Relaxed point defects in LiNbO3 (R-3)

Each is one defect in a periodic cell, named by the atoms that it adds and removes. Nearby atoms may have rearranged, and its site needn't be the most stable one. Unless it was free, the lattice is the bulk crystal's, which may come from another functional.

One interstitial Cu atom (CuLi14Nb14O42, net moment 1 μB), relaxed in r2SCAN with the lattice free:
71
Lattice="5.1722 6.146 4.878 7.7901 -1.5893 -4.8469 -2.5871 7.5468 -4.7049" pbc="T T T"
Li 5.216 6.025 -7.484
Li 5.193 3.027 -6.841
O 7.114 2.921 -5.899
O 6.792 5.848 -5.875
O 4.547 7.416 -5.876
O 6.945 9.238 -5.928
O 4.299 4.664 -5.801
O 1.642 6.025 -5.675
Nb 7.821 4.477 -5.089
Nb 5.26 8.999 -5.146
Nb 2.665 4.41 -4.905
Nb 7.738 1.455 -4.485
Nb 5.225 6.001 -4.425
Nb 7.902 10.587 -4.449
Nb 0.058 6.076 -4.319
O 6.119 10.274 -3.772
O 8.802 0.1 -3.703
O 6.076 1.257 -3.658
O 8.471 3.026 -3.702
O 8.736 5.803 -3.667
O 5.94 7.591 -3.685
O 1.05 4.646 -3.552
O 6.264 4.636 -3.639
O -1.665 5.785 -3.598
O 3.562 5.846 -3.582
O 3.687 9.123 -3.61
O 8.845 9.178 -3.63
O 8.551 12.156 -3.637
O 3.335 3.041 -3.546
O 0.674 7.639 -3.507
Li 7.881 7.486 -2.779
Li 5.197 2.973 -2.677
Li -0.033 3.129 -2.615
Li 2.624 7.497 -2.646
Cu 6.189 11.133 -2.198
Li 5.204 8.66 -2.093
Li 5.16 0.047 -1.984
Li 7.77 4.535 -2.043
Li 2.636 4.518 -1.933
Li 0.083 9.075 -1.947
O 4.291 1.695 -1.058
O 6.757 2.83 -1.14
O 1.576 2.916 -1.079
O 9.714 4.516 -1.088
O 6.876 6.226 -1.103
O 9.323 7.51 -1.088
O 1.896 -0.032 -1.019
O 4.528 4.432 -1.045
O 1.732 6.284 -1.024
O 12.015 6.359 -1.03
O 4.193 7.383 -1.023
O 1.998 9.055 -1.008
O 6.956 9.054 -1.048
O 1.612 12.018 -0.982
O 4.353 10.89 -0.939
Nb 2.577 1.562 -0.269
Nb 5.238 5.983 -0.257
Nb 10.274 6.088 -0.221
Nb 2.671 10.613 -0.191
Nb 7.762 7.753 0.26
Nb 5.248 2.955 0.351
Nb 2.657 7.583 0.409
O 3.531 2.802 1.149
O 5.899 4.546 1.13
O 8.826 6.25 1.131
O 3.65 6.2 1.218
O 6.192 7.235 1.208
O 3.326 9.169 1.196
Li 2.58 4.461 2.034
Li 7.244 5.605 2.031
Li 4.841 6.276 2.89

One interstitial C atom (CLi14Nb14O42), relaxed in r2SCAN with the lattice free:
71
Lattice="5.2969 6.0001 4.6733 7.8315 -1.3757 -4.7065 -2.5767 7.6012 -4.8804" pbc="T T T"
Li 5.283 6.362 -7.574
Li 5.289 3.175 -6.806
O 1.83 6.08 -6.29
O 4.624 7.556 -5.97
O 7.042 9.373 -5.954
O 7.241 3.116 -5.909
O 6.893 6.063 -5.919
O 4.464 4.758 -5.778
Nb 5.354 9.164 -5.211
Nb 2.703 4.47 -5.056
Nb 7.882 4.711 -5.106
Nb 7.867 1.683 -4.477
Nb -0.137 6.108 -4.485
Nb 5.23 6.169 -4.492
Nb 7.899 10.797 -4.436
O 8.84 12.428 -3.974
O 6.039 10.546 -3.854
O 1.05 4.803 -3.84
O 0.695 7.68 -3.793
O 3.658 9.24 -3.791
O 8.94 9.313 -3.813
O 8.863 0.29 -3.671
O 6.143 1.491 -3.721
O 3.363 3.107 -3.689
O 8.543 3.232 -3.66
O 6.322 4.844 -3.683
O 3.532 5.978 -3.724
O 8.82 5.992 -3.709
O 5.957 7.774 -3.743
O -1.743 5.927 -3.644
Li 2.584 7.594 -2.876
Li 5.286 3.186 -2.796
Li 7.926 7.681 -2.798
Li 10.484 3.099 -2.633
C 7.613 11.149 -2.315
Li 5.414 0.333 -2.176
Li 0.084 9.062 -2.171
Li 7.906 4.564 -2.062
Li 5.284 8.973 -2.12
Li 2.675 4.565 -2.011
O 12.248 6.408 -1.275
O 2.007 8.98 -1.295
O 1.69 11.972 -1.272
O 1.637 2.876 -1.166
O 6.814 2.862 -1.152
O 4.58 4.458 -1.182
O 1.771 6.251 -1.192
O 4.29 7.398 -1.179
O 9.477 7.468 -1.222
O 4.394 10.818 -1.206
O 1.983 -0.133 -1.107
O 4.334 1.704 -1.149
O 9.833 4.504 -1.106
O 7.006 6.169 -1.126
O 7.134 8.869 -1.105
Nb 10.566 6.131 -0.464
Nb 2.614 10.558 -0.503
Nb 5.284 6.006 -0.382
Nb 2.644 1.506 -0.348
Nb 2.692 7.541 0.203
Nb 7.887 7.517 0.245
Nb 5.256 2.98 0.269
O 3.351 9.15 0.944
O 3.531 2.794 1.045
O 3.691 6.187 1.034
O 8.989 6.181 0.995
O 5.895 4.581 1.061
O 6.215 7.282 1.078
Li 7.712 4.621 1.866
Li 5.239 8.972 1.911
Li 5.249 5.998 2.637

One interstitial B atom (BLi14Nb14O42, net moment 1 μB), relaxed in r2SCAN with the lattice free:
71
Lattice="5.1661 5.9568 4.7871 7.7724 -1.4808 -4.8225 -2.5857 7.4924 -4.8416" pbc="T T T"
Li 5.065 6.197 -7.672
O 7.283 2.881 -6.103
O 1.381 5.884 -6.058
O 6.723 5.901 -6.133
O 4.422 7.447 -6.082
O 4.155 4.694 -5.952
O 6.916 9.172 -5.999
Nb 5.193 8.917 -5.251
Nb 2.455 4.602 -4.97
Nb 7.651 4.461 -4.844
Nb 5.236 5.904 -4.721
Nb 7.845 1.555 -4.621
Nb 7.798 10.473 -4.571
O 6.115 1.336 -3.859
O 5.873 7.514 -3.88
O 8.76 0.068 -3.769
O 3.465 5.862 -3.819
O 3.657 9.096 -3.762
O 8.81 9.084 -3.768
O 6.099 10.28 -3.795
O 8.434 12.069 -3.804
O 3.263 3.104 -3.689
O 8.673 5.868 -3.736
O 8.581 3.001 -3.636
O 6.088 4.563 -3.57
O 1.05 4.658 -3.576
O 0.682 7.545 -3.566
O -1.71 5.727 -3.507
Li 2.792 7.473 -2.874
Li 7.727 7.419 -2.823
Li 5.177 3.011 -2.738
Nb -0.033 6.002 -2.612
Li 5.094 -0.016 -2.156
Li 5.244 9.025 -2.193
Li 9.986 9.05 -2.13
Li 0.141 9.12 -2.054
Li 2.626 4.243 -2.007
Li 7.759 4.411 -2.014
O 12.058 6.097 -1.263
O 4.178 7.33 -1.252
O 1.992 -0.276 -1.201
O 6.888 6.125 -1.166
O 1.636 6.213 -1.22
O 9.322 7.379 -1.208
O 2.008 9.015 -1.159
O 4.402 10.797 -1.227
B 5.177 11.936 -1.229
O 1.664 2.686 -1.103
O 6.767 2.877 -1.109
O 4.462 4.343 -1.143
O 9.652 4.396 -1.145
O 7.051 8.942 -1.095
O 1.662 11.85 -1.103
O 4.278 1.592 -1.045
Nb 5.155 5.954 -0.438
Nb 10.388 6.009 -0.449
Nb 2.609 1.306 -0.167
Nb 2.701 10.523 -0.247
Nb 2.552 7.454 0.162
Nb 7.752 7.527 0.242
Nb 5.161 2.933 0.3
O 5.85 4.537 1.034
Li 7.777 4.494 0.979
O 3.59 6.099 0.976
O 8.788 6.13 1.001
O 6.059 7.238 1.02
O 3.333 8.988 0.999
O 3.481 2.742 1.132
Li 2.584 4.495 2.04
Li 5.087 8.778 1.975
Li 5.218 5.905 2.633

One interstitial S atom (Li14Nb14O42S), relaxed in r2SCAN with the lattice free:
71
Lattice="5.3855 5.9219 4.7836 7.819 -1.4023 -4.5976 -2.755 7.6449 -5.0142" pbc="T T T"
Li 5.011 6.319 -7.615
Li 5.29 3.168 -6.751
Li 7.827 7.702 -6.753
S 1.709 6.436 -6.248
O 4.589 7.517 -5.962
O 6.911 9.351 -5.908
O 7.172 3.121 -5.826
O 4.376 4.718 -5.768
O 6.845 6.066 -5.818
Nb 5.182 9.187 -5.194
Nb 2.658 4.477 -5.09
Nb 7.83 4.708 -5.008
Nb -0.248 6.099 -4.536
Nb 7.768 1.69 -4.374
Nb 5.172 6.201 -4.443
Nb 7.746 10.715 -4.401
O 5.848 10.657 -4.015
O 0.888 4.753 -3.901
O 8.613 12.304 -3.903
O -1.944 5.917 -3.763
O 0.494 7.688 -3.842
O 3.446 9.227 -3.844
O 3.476 5.906 -3.677
O 5.777 7.82 -3.671
O 8.758 9.258 -3.722
O 6.035 1.505 -3.639
O 3.207 3.16 -3.637
O 8.434 3.243 -3.551
O 6.229 4.86 -3.623
O 8.771 5.947 -3.583
O 8.741 0.316 -3.506
Li 2.47 7.582 -2.867
Li 5.198 3.277 -2.764
Li 8.044 7.653 -2.623
Li 10.507 3.045 -2.452
O 7.345 10.884 -2.16
Li 2.668 4.542 -1.992
Li 7.996 4.597 -1.982
Li 5.355 8.912 -1.953
Li 5.709 0.707 -1.94
O 1.972 8.957 -1.26
O 1.541 11.919 -1.271
O 1.738 6.257 -1.194
O 4.301 10.796 -1.218
O 6.736 2.675 -1.107
O 1.585 2.911 -1.112
O 4.565 4.408 -1.107
O 4.309 7.364 -1.09
O 9.518 7.385 -1.077
O 1.768 -0.059 -0.967
O 4.223 1.691 -1.048
O 9.899 4.431 -0.996
O 7 6.101 -0.988
O 12.265 6.328 -1.042
O 7.262 8.749 -1.015
Nb 2.537 10.561 -0.472
Nb 2.506 1.511 -0.252
Nb 5.264 5.942 -0.277
Nb 10.544 6.044 -0.275
Nb 2.674 7.52 0.229
Nb 5.184 2.901 0.355
Nb 7.868 7.446 0.403
O 3.282 9.13 0.992
O 8.967 6.112 1.103
O 3.64 6.15 1.081
O 3.482 2.753 1.173
O 5.846 4.503 1.15
O 6.182 7.23 1.202
Li 5.244 8.94 1.993
Li 7.598 4.38 2.075
Li 5.304 5.995 2.811

One interstitial Cl atom (ClLi14Nb14O42, net moment 1 μB), relaxed in r2SCAN with the lattice free:
71
Lattice="5.3685 6.0125 4.8918 7.9151 -1.5184 -4.7161 -2.7465 7.5539 -4.8652" pbc="T T T"
Li 5.201 5.994 -7.565
O 1.466 5.702 -5.96
O 4.315 4.8 -5.914
O 6.923 5.858 -5.897
O 4.61 7.469 -5.943
O 6.937 9.274 -5.906
O 7.33 2.909 -5.781
Nb 5.224 9.059 -5.15
Nb 2.648 4.539 -5.041
Nb 7.927 4.514 -5.035
Nb -0.123 6.036 -4.624
Nb 5.316 6.037 -4.51
Nb 8.014 1.483 -4.355
Nb 7.82 10.55 -4.435
O -1.807 5.82 -3.835
O 0.55 7.626 -3.771
O 6.324 4.655 -3.687
O 3.657 5.859 -3.687
O 5.943 7.626 -3.719
O 3.622 9.155 -3.742
O 8.835 9.169 -3.68
O 6.098 10.352 -3.692
O 9.008 0.082 -3.589
O 6.284 1.253 -3.592
O 3.208 3.091 -3.619
O 8.629 3.059 -3.559
O 8.828 5.749 -3.595
O 8.563 12.078 -3.594
O 1.371 5.267 -3.437
Li 2.436 7.458 -2.785
Li 5.43 3.036 -2.662
Li 7.712 7.491 -2.727
Li -0.089 9.014 -2.157
Li 4.9 9.096 -2.16
Li 5.385 0.049 -2.063
Li 2.661 4.463 -1.966
Li 8.1 4.549 -1.993
Li 9.77 9.046 -1.977
O 4.172 10.869 -1.262
O 1.993 8.944 -1.184
O 2.06 -0.099 -1.116
O 4.423 1.702 -1.102
O 6.931 2.865 -1.075
O 4.697 4.458 -1.06
O 1.763 6.247 -1.063
O 7.083 6.275 -1.118
O 7.746 8.92 -1.122
O 1.496 11.917 -1.143
O 1.703 2.895 -1.006
O 9.985 4.455 -0.976
O 4.323 7.413 -1.028
O 12.428 6.198 -0.935
O 9.748 7.346 -0.95
Nb 2.544 10.551 -0.376
Nb 2.729 1.5 -0.301
Nb 5.391 6.045 -0.282
Nb 10.723 5.985 -0.13
Nb 5.336 2.994 0.348
Nb 2.634 7.481 0.319
Nb 8.066 7.496 0.381
Cl 5.61 9.548 0.714
O 3.63 2.771 1.135
O 3 9.134 1.146
O 5.994 4.536 1.151
O 3.749 6.22 1.161
O 9.116 6.168 1.226
O 6.426 7.043 1.191
Li 2.767 4.505 2.128
Li 7.921 4.491 2.116
Li 4.316 9.17 2.529
Li 5.396 6.068 2.757

One interstitial Co atom (CoLi14Nb14O42, net moment 3 μB), relaxed in r2SCAN with the lattice free:
71
Lattice="5.1974 6.0015 4.7722 7.7961 -1.5004 -4.7722 -2.5987 7.5019 -4.7722" pbc="T T T"
Li 5.087 6.084 -7.561
O 1.606 5.873 -6.142
O 7.232 2.918 -5.977
O 6.713 5.776 -5.977
O 4.505 7.441 -5.982
O 4.215 4.696 -5.865
O 6.937 9.199 -5.896
Nb 5.193 8.999 -5.174
Nb 2.43 4.624 -5.089
Li 0.001 5.997 -5.058
Nb 7.797 4.496 -4.774
Nb 7.84 1.455 -4.553
Nb 5.142 5.98 -4.553
Nb 7.852 10.461 -4.478
O 6.109 1.29 -3.77
O 5.864 7.562 -3.77
O 8.765 0.039 -3.734
O 3.453 5.887 -3.734
O 3.633 9.111 -3.745
O 6.07 10.363 -3.739
O 8.483 12.086 -3.745
O 8.512 2.986 -3.62
O 3.286 3.05 -3.624
O 6.132 4.633 -3.62
O 1.032 4.707 -3.617
O -1.631 5.75 -3.617
O 8.748 5.87 -3.62
O 0.603 7.534 -3.617
O 8.801 9.127 -3.624
Li 2.731 7.55 -2.789
Li 5.241 2.969 -2.748
Li 7.753 7.474 -2.748
Nb 0.001 5.997 -2.515
Li 5.217 0.011 -2.119
Li 2.705 4.215 -2.064
Li 5.203 8.974 -2.119
Li 10.1 9.048 -2.064
Li 0.193 9.229 -2.064
Li 7.797 4.496 -1.841
O 1.905 -0.053 -1.37
O 4.289 10.67 -1.37
O 6.771 2.863 -1.178
O 9.725 4.424 -1.178
O 6.896 6.202 -1.178
O 12.091 6.175 -1.209
O 1.651 6.296 -1.205
O 4.197 7.376 -1.209
O 4.287 1.634 -1.076
O 1.619 2.794 -1.093
O 4.504 4.39 -1.124
O 9.352 7.401 -1.124
O 1.966 8.999 -1.093
O 7.073 8.968 -1.076
O 1.637 11.89 -1.076
Nb 5.203 6.001 -0.402
Nb 10.397 5.991 -0.402
Nb 2.574 1.285 -0.317
Nb 2.796 10.581 -0.317
Nb 2.614 7.554 0.219
Nb 5.14 2.967 0.294
Nb 7.802 7.563 0.294
O 5.946 4.56 1.033
O 3.622 6.138 1.002
O 8.778 6.068 1.033
O 6.08 7.297 1.027
O 3.377 9.064 1.038
O 3.509 2.813 1.148
Li 2.602 4.546 2.024
Co 7.797 4.496 1.983
Li 5.179 8.858 1.983
Li 5.176 6.005 2.653

One interstitial F atom (FLi14Nb14O42, net moment 1 μB), relaxed in r2SCAN with the lattice free:
71
Lattice="5.2627 6.1078 4.894 7.7817 -1.5866 -4.6945 -2.6691 7.4901 -4.6742" pbc="T T T"
Li 5.095 6.066 -7.268
Li 5.285 3.063 -6.612
O 7.112 2.952 -5.749
O 1.561 5.929 -5.735
O 6.836 5.931 -5.652
O 4.509 7.402 -5.724
O 6.877 9.251 -5.731
O 4.497 4.724 -5.621
Nb 2.618 4.461 -5.156
Nb 5.182 8.993 -4.977
Nb 7.789 4.512 -4.919
Nb 7.781 1.472 -4.388
Nb -0.008 5.957 -4.357
Nb 5.167 5.999 -4.218
Nb 7.767 10.54 -4.175
F 8.563 8.601 -3.86
O 3.28 3.043 -3.69
O 1.005 4.549 -3.655
O 8.775 0.071 -3.594
O 6.063 1.254 -3.631
O -1.76 5.632 -3.649
O 3.429 5.777 -3.559
O 5.989 10.354 -3.577
O 8.47 2.994 -3.542
O 6.258 4.652 -3.452
O 8.75 5.715 -3.467
O 0.585 7.519 -3.523
O 5.85 7.625 -3.502
O 3.565 9.086 -3.547
O 8.54 12.154 -3.497
Li 5.208 2.98 -2.656
Li 7.783 7.324 -2.567
Li 2.538 7.496 -2.633
O 8.189 10.195 -2.227
Li 2.579 4.53 -2.057
Li 5.145 0.045 -2.012
Li 7.798 4.475 -1.892
Li 5.237 8.943 -1.932
Li 0.053 9.093 -1.866
O 1.917 -0.081 -1.071
O 4.277 1.703 -1.072
O 1.576 2.88 -1.1
O 6.766 2.853 -1.072
O 2.063 8.933 -1.086
O 4.55 4.448 -1.018
O 1.726 6.249 -1.016
O 12.125 6.308 -0.979
O 4.249 7.352 -0.977
O 9.389 7.439 -0.957
O 4.382 10.77 -1.04
O 9.76 4.444 -0.883
O 6.96 6.213 -0.941
O 6.974 8.936 -0.829
O 1.598 11.912 -0.81
Nb 2.569 1.495 -0.282
Nb 2.735 10.495 -0.264
Nb 5.253 5.974 -0.174
Nb 10.438 6.072 -0.177
Nb 5.209 2.961 0.369
Nb 2.652 7.5 0.393
Nb 7.827 7.556 0.501
O 3.498 2.764 1.163
O 5.884 4.519 1.211
O 3.657 6.145 1.233
O 3.283 9.117 1.169
O 8.878 6.182 1.269
O 6.144 7.275 1.302
Li 2.579 4.478 2.087
Li 7.809 4.506 2.106
Li 5.272 9.022 2.141
Li 5.241 6.106 2.883

One interstitial Al atom (AlLi14Nb14O42, net moment 1 μB), relaxed in r2SCAN with the lattice free:
71
Lattice="5.1435 5.9325 4.792 7.7298 -1.4778 -4.814 -2.5636 7.4163 -4.8014" pbc="T T T"
Li 5.122 5.98 -7.524
Li 7.55 7.416 -6.831
O 1.64 5.856 -6.122
O 6.776 2.964 -6.003
O 4.343 4.393 -5.988
O 6.713 5.848 -5.905
O 4.508 7.379 -5.856
O 6.911 9.039 -5.883
Nb 7.811 4.442 -5.23
Nb 2.524 4.555 -5.216
Nb 5.142 9.02 -5.052
Li 5.14 2.978 -4.732
Nb -0.303 5.848 -4.572
Nb 7.953 10.197 -4.584
Nb 7.735 1.395 -4.487
Nb 5.225 5.995 -4.486
O 0.956 4.563 -3.87
O 8.624 5.814 -3.873
O 8.453 11.918 -3.885
O 5.992 1.398 -3.756
O 8.399 3.068 -3.841
O 3.444 5.748 -3.83
O 0.664 7.382 -3.764
O 6.172 10.238 -3.793
O 3.354 3.042 -3.728
O 6.106 4.491 -3.748
O 8.653 0.077 -3.596
O 5.903 7.456 -3.606
O 8.752 8.985 -3.457
O 3.717 9.115 -3.543
O -1.738 5.76 -3.427
Li 10.203 3.174 -2.836
Li 2.376 7.143 -2.781
Li 5.386 11.836 -2.838
Li 0.047 2.945 -2.706
Li 7.69 7.41 -2.717
Li 5.233 2.988 -2.571
Al 10.293 8.913 -2.404
Li 5.157 0.06 -2.192
Nb 2.542 10.364 -2.197
Li 2.604 4.333 -2.106
Li 7.666 4.479 -2.148
Li 5.229 8.794 -2.036
O 4.236 1.592 -1.32
O 6.819 2.94 -1.262
O 9.568 4.434 -1.335
O 1.683 6.029 -1.281
O 1.915 8.78 -1.311
O 4.256 10.603 -1.278
O 1.566 11.763 -1.28
O 4.419 4.402 -1.196
O 9.463 7.512 -1.2
O 12.014 6.13 -1.127
O 6.8 6.152 -1.072
O 4.184 7.37 -1.059
O 7.025 8.816 -1.103
O 1.798 -0.085 -1.036
O 1.567 2.818 -1.037
Nb 10.25 5.863 -0.444
Nb 2.677 1.461 -0.178
Nb 5.085 5.88 -0.247
Nb 5.133 2.838 0.02
Nb 7.655 7.469 0.318
Nb 2.628 7.684 0.257
O 8.75 6.037 0.939
O 3.509 6.142 1.031
O 5.74 4.506 1.166
O 6.043 7.265 1.198
O 3.407 2.735 1.26
O 3.271 9.003 1.361
Li 5.219 6.062 2.789

One interstitial P atom (Li14Nb14O42P, net moment 1 μB), relaxed in r2SCAN with the lattice free:
71
Lattice="5.3868 6.0664 5.0072 7.8364 -1.614 -4.6233 -2.8193 7.5184 -4.7896" pbc="T T T"
Li 5.429 5.813 -7.21
Li 5.194 2.931 -6.676
O 7.128 2.813 -5.759
O 6.879 9.207 -5.777
O 4.345 4.646 -5.742
O 6.832 5.767 -5.676
O 4.625 7.391 -5.716
O 2.048 6.439 -5.558
Nb 2.625 4.479 -4.995
Nb 7.825 4.337 -4.914
Nb 5.142 8.994 -4.892
Nb -0.141 5.988 -4.465
Nb 7.785 10.33 -4.396
Nb 7.776 1.283 -4.329
Nb 5.245 5.939 -4.266
O 0.971 4.657 -3.737
O 3.194 2.978 -3.612
O -1.878 5.716 -3.645
O 0.401 7.644 -3.592
O 3.478 9.07 -3.586
O 8.784 -0.051 -3.516
O 6.033 1.123 -3.507
O 8.447 2.884 -3.533
O 6.24 4.523 -3.487
O 3.555 5.715 -3.479
O 5.865 7.508 -3.467
O 6.085 10.102 -3.512
O 8.719 5.639 -3.408
O 8.764 9.061 -3.443
O 8.028 11.927 -3.099
Li 5.047 2.998 -2.654
Li 2.745 7.413 -2.574
Li 7.793 7.546 -2.445
Li 0.123 8.93 -1.967
Li 2.605 4.48 -1.942
Li 7.652 4.525 -1.918
P 6.887 11.664 -1.854
Li 5.358 9.046 -1.764
Li 5.67 0.437 -1.688
O 2.05 -0.11 -1.078
O 4.35 1.774 -1.034
O 1.573 2.826 -1.034
O 4.58 4.415 -0.986
O 1.701 6.215 -1.033
O 4.188 7.381 -0.959
O 6.909 2.794 -0.94
O 6.911 6.193 -0.9
O 9.513 7.391 -0.854
O 7.226 8.853 -0.852
O 1.933 8.984 -0.91
O 4.321 10.676 -0.925
O 1.647 11.978 -0.915
O 10.019 4.425 -0.799
O 12.21 6.176 -0.713
Nb 2.644 1.464 -0.228
Nb 5.187 5.99 -0.17
Nb 2.668 10.568 -0.103
Nb 10.4 6.057 0.056
Nb 5.264 2.945 0.447
Nb 2.567 7.539 0.454
Nb 7.749 7.582 0.54
O 3.544 2.78 1.212
O 5.879 4.534 1.239
O 3.595 6.116 1.223
O 8.787 6.129 1.255
O 6.071 7.288 1.344
O 3.279 9.072 1.292
Li 2.476 4.426 1.927
Li 7.489 4.898 2.261
Li 5.166 9.021 2.279
Li 4.871 6.164 2.845

One interstitial Zn atom (Li14Nb14O42Zn, net moment 2 μB), relaxed in r2SCAN with the lattice free:
71
Lattice="5.0998 6.0806 4.7197 7.8605 -1.5251 -4.9425 -2.5067 7.5779 -4.7394" pbc="T T T"
Li 5.403 6.006 -7.608
Li 5.392 3.062 -6.922
Li 2.785 7.532 -6.941
Li 7.684 7.703 -6.753
O 7.291 2.969 -6.044
O 4.469 4.774 -5.991
O 1.779 5.934 -6.016
O 6.908 5.966 -5.98
O 6.984 9.381 -5.959
O 4.642 7.554 -5.943
Nb 7.925 4.523 -5.229
Nb 2.781 4.593 -5.201
Nb 5.21 9.179 -5.188
Nb 8.026 1.483 -4.607
Nb 0.053 6.02 -4.625
Nb 5.398 6.128 -4.552
Nb 7.864 10.647 -4.605
O 8.66 3.102 -3.86
O 9.008 0.126 -3.774
O 6.299 1.319 -3.838
O 3.453 3.105 -3.789
O 6.393 4.699 -3.792
O 3.707 5.838 -3.781
O 8.831 5.896 -3.778
O 8.898 9.307 -3.794
O 6.173 10.48 -3.762
O 8.582 12.245 -3.834
O 1.252 4.799 -3.704
O 0.953 7.601 -3.742
O 6.044 7.684 -3.722
O 3.822 9.273 -3.66
O -1.537 5.913 -3.532
Li 5.482 2.979 -2.996
Li 2.171 6.386 -2.863
Li 7.964 7.628 -2.868
Li 2.189 8.833 -2.806
Li 0.105 3.088 -2.697
Li 7.835 4.655 -2.187
Li 2.857 4.018 -2.133
Zn 5.252 9.095 -2.126
O 6.82 3.009 -1.422
O 4.376 1.755 -1.258
O 9.745 4.541 -1.292
O 12.164 6.29 -1.311
O 9.409 7.479 -1.263
O 4.477 4.604 -1.158
O 6.893 6.352 -1.201
O 4.254 7.609 -1.153
O 7.103 9.081 -1.241
O 4.424 10.681 -1.184
O 1.997 -0.086 -1.14
O 1.679 2.832 -1.096
O 1.74 6.345 -1.067
O 1.632 12.081 -1.094
O 1.907 9.11 -1.012
Nb 10.47 6.1 -0.509
Nb 5.185 6.155 -0.371
Nb 2.803 1.485 -0.28
Nb 2.67 10.793 -0.23
Nb 5.382 3.153 0.073
Nb 7.84 7.595 0.188
Nb 2.6 7.742 0.31
O 6.007 4.687 0.95
O 3.697 2.715 1.044
O 8.881 6.237 0.96
O 3.694 6.318 1.05
O 6.171 7.445 1.04
O 3.329 9.258 1.15
Li 7.893 4.661 1.831
Li 2.64 4.761 2.058
Li 5.234 6.223 2.663
